Relaxed surfaces of Rb2BeSiTe2Se2 (Cc)

Miller indices refer to the conventional cell with roughly a = 11.1 Å, b = 11.1 Å, c = 16.5 Å, beta = 100.2°. A slab's termination, or an adsorbate's site, needn't be the most stable one. Unless it was free, the lattice is the bulk crystal's, which may come from another functional.

A (001) slab (4 Be, 8 Rb, 8 Se, 4 Si and 8 Te atoms), relaxed in r2SCAN+rVV10 with the first 12 atoms held:
32
Lattice="7.8231 0 0 -0.1585 7.8215 0 0 0 29.5401" pbc="T T F"
Be 2.965 7.73 11.948
Si 6.572 7.703 12.215
Rb 4.704 4.032 13.032
Rb 0.976 4.207 12.985
Te 1.044 0.141 13.531
Se 4.697 7.788 13.507
Te 6.819 3.865 16.009
Te 2.756 3.754 16.159
Rb 2.76 7.531 16.601
Rb 6.728 7.742 16.597
Si 4.843 4.015 17.514
Be 0.814 3.979 17.755
Te 4.735 7.77 7.891
Te 4.923 4.007 8.043
Rb 1.208 3.961 8.667
Rb 0.903 7.733 8.711
Si 4.746 1.917 9.404
Be 4.693 5.949 9.63
Se 2.956 1.871 10.817
Te 6.84 2.023 10.848
Se 2.864 5.908 10.803
Se 6.631 5.905 10.833
Se 0.813 5.837 18.848
Te 4.793 1.887 18.898
Se 0.888 2.021 18.882
Se 4.858 5.821 18.885
Be 6.83 5.685 20.048
Si 6.922 2.055 20.292
Rb 2.696 4.001 20.993
Rb 2.472 7.747 21.007
Se 6.811 3.937 21.553
Te 6.599 7.761 21.653

A (11-1) slab (8 Be, 16 Rb, 16 Se, 8 Si and 16 Te atoms), relaxed in r2SCAN+rVV10 with the first 25 atoms held:
64
Lattice="7.8231 0 0 1.8345 17.154 0 0 0 30.0974" pbc="T T F"
Se 3.664 7.419 12.668
Se 7.685 7.466 12.658
Te 7.513 13.027 12.809
Te 3.754 13.205 12.862
Si 5.575 0.494 13.036
Be 1.81 6.381 13.009
Rb 5.534 10.068 13.522
Se 5.615 16.365 13.545
Rb 1.806 10.173 13.671
Te 9.547 16.424 13.664
Te 5.791 2.463 14.597
Rb 2.035 1.955 14.798
Rb 5.322 5.987 15.3
Te 1.546 5.543 15.376
Te 7.474 8.81 16.306
Rb 7.446 14.929 16.315
Se 3.569 8.833 16.453
Rb 3.591 15.005 16.512
Si 1.765 7.533 16.877
Be 5.517 1.686 17.088
Te 5.466 11.972 17.157
Se 3.705 0.542 17.338
Se 7.487 0.579 17.339
Se 1.654 12.009 17.329
Si 7.602 10.824 17.851
Rb 5.485 3.494 7.806
Te 1.776 2.996 7.877
Te 7.696 6.266 8.821
Se 3.737 6.202 9.091
Rb 7.66 12.161 9.316
Si 1.92 4.894 9.448
Rb 3.696 12.299 9.403
Te 5.619 9.376 9.919
Se 5.7 14.997 9.922
Se 1.632 15.045 9.989
Se 1.819 9.421 10.108
Be 7.49 16.049 10.215
Si 7.766 8.161 10.487
Rb 1.942 0.665 10.648
Be 3.552 7.878 10.554
Se 5.709 1.013 10.824
Rb 5.643 4.739 11.614
Te 1.705 4.144 11.858
Be 5.681 14.643 12.098
Si 1.667 14.398 12.182
Be 3.408 10.56 17.904
Se 5.587 3.718 18.141
Rb 1.726 3.233 18.341
Rb 5.438 7.299 19.22
Te 1.555 6.823 19.279
Be 3.696 0.167 19.461
Si 9.342 17.06 19.52
Be 1.677 9.148 19.893
Se 7.548 10.148 20.032
Te 7.348 15.644 20.048
Se 3.512 10.122 20.064
Te 3.612 15.809 20.106
Si 5.44 3.155 20.374
Rb 5.453 12.756 20.704
Rb 1.649 12.916 20.657
Se 3.627 1.883 20.863
Te 7.503 1.857 21.11
Te 5.61 5.058 21.944
Rb 1.951 4.471 22.305

A (021) slab (8 Be, 16 Rb, 16 Se, 8 Si and 16 Te atoms), relaxed in r2SCAN+rVV10 with the first 26 atoms held:
64
Lattice="11.1751 0 0 -2.7971 17.0235 0 0 0 27.458" pbc="T T F"
Se 0.607 16.651 11.819
Se 6.371 16.664 11.823
Si 0.697 9.519 12.087
Rb 6.44 1.769 12.24
Te 4.852 5.071 12.387
Rb -0.782 5.535 12.383
Se 0.701 2.163 12.704
Be 7.791 15.156 12.72
Se 7.696 7.657 13.135
Te 2.104 7.707 13.181
Te 6.247 13.259 13.341
Be 1.898 0.284 13.39
Rb 0.613 13.624 13.627
Rb 5.05 9.796 13.814
Be 6.396 6.197 14.036
Te -0.647 10.225 14.102
Se -2.084 15.765 14.323
Te 3.499 15.832 14.317
Te 7.615 4.109 14.756
Be 8.881 8.312 14.814
Rb 9.242 0.852 15.088
Te 3.546 1.367 15.12
Rb 1.905 4.597 15.158
Si 4.939 14.012 15.337
Se -0.788 6.834 15.661
Se 4.976 6.847 15.665
Se 2.281 9.548 7.991
Te 0.971 15.251 8.278
Rb -0.031 11.9 8.631
Te 0.572 0.449 9.042
Be 1.191 8.177 9.122
Te 2.049 5.966 9.523
Be 3.109 9.839 9.888
Rb 7.355 6.281 10.018
Rb 3.053 2.624 10.142
Te 9.024 3.095 10.063
Si -0.61 15.782 10.066
Se -0.57 8.706 10.361
Se 4.859 8.669 10.528
Rb 3.709 14.724 10.605
Si 10.47 1.356 11.047
Te -2.062 13.884 10.953
Si 3.569 6.911 11.26
Se 2.163 11.141 11.428
Rb 7.946 10.538 11.492
Rb 8.769 12.806 15.923
Te 3.345 12.184 16.03
Si 2.033 16.575 16.247
Se 7.618 9.456 16.377
Si 9.165 5.102 16.519
Rb 1.959 8.634 16.908
Se 0.717 14.852 16.993
Se 6.171 14.86 17.078
Si 6.3 7.788 17.303
Rb 0.993 0.133 17.446
Te -0.547 3.368 17.493
Rb 5.349 3.734 17.541
Be 2.417 13.697 17.726
Se 6.264 0.376 17.788
Be 4.345 15.449 18.246
Te 7.831 6.084 18.44
Rb 5.775 11.688 18.782
Te 4.8 8.385 19.149
Se 3.426 14.056 19.51

A (11-2) slab (8 Be, 16 Rb, 16 Se, 8 Si and 16 Te atoms), relaxed in r2SCAN+rVV10 with the first 15 atoms held:
64
Lattice="7.8231 0 0 1.676 21.148 0 0 0 28.3289" pbc="T T F"
Rb 5.534 12.757 13.617
Se 3.664 9.977 13.737
Se 7.685 10.017 13.711
Rb 1.806 12.907 13.72
Rb 5.611 7.053 13.771
Be 5.675 1.074 13.912
Se 5.698 3.384 14.224
Te 1.733 6.613 14.16
Be 1.81 9.121 14.417
Se 3.864 0.088 14.544
Se 7.646 0.123 14.532
Rb 1.942 2.977 14.478
Rb 7.446 18.285 14.546
Rb 3.591 18.426 14.704
Te 5.466 15.806 16.363
Se 7.528 19.386 8.311
Rb 3.851 18.878 8.374
Be 7.496 17.21 8.509
Se 5.727 16.071 8.592
Se 1.639 16.176 8.654
Rb 7.678 13.252 9.083
Rb 3.692 13.384 9.072
Te 5.625 10.823 10.481
Te 7.702 7.516 10.57
Se 1.823 10.935 10.645
Si 7.397 19.735 10.562
Rb 5.523 4.529 10.748
Se 3.747 7.565 10.828
Be 5.7 16.544 10.75
Te 1.761 4.149 10.863
Si 1.693 16.4 10.933
Te 5.931 0.951 11.253
Si 7.77 9.876 11.439
Se 5.587 18.676 11.43
Te 1.755 18.84 11.537
Be 3.561 9.639 11.602
Rb 2.183 0.7 11.696
Si 1.938 6.483 11.655
Te 3.773 15.512 11.993
Te 7.536 15.383 12.054
Se 1.651 15.817 16.432
Si 5.574 3.605 16.495
Rb 5.349 9.416 16.581
Be 3.847 0.507 16.662
Te 7.469 12.485 16.745
Si 7.66 0.284 16.809
Se 3.594 12.61 16.894
Te 1.571 9.161 16.982
Te 5.774 5.941 17.29
Se 3.768 2.587 17.407
Si 7.597 14.922 17.368
Te 7.664 2.663 17.609
Be 3.403 14.747 17.557
Rb 2.061 5.573 17.744
Si 1.786 11.509 17.723
Te 7.341 20.282 17.792
Te 3.607 20.45 17.785
Rb 1.639 17.922 19.21
Rb 5.461 17.817 19.405
Se 3.489 15.146 19.734
Se 7.57 15.118 19.656
Rb 5.425 12.378 19.929
Be 1.683 14.099 19.918
Te 1.613 11.713 20.229
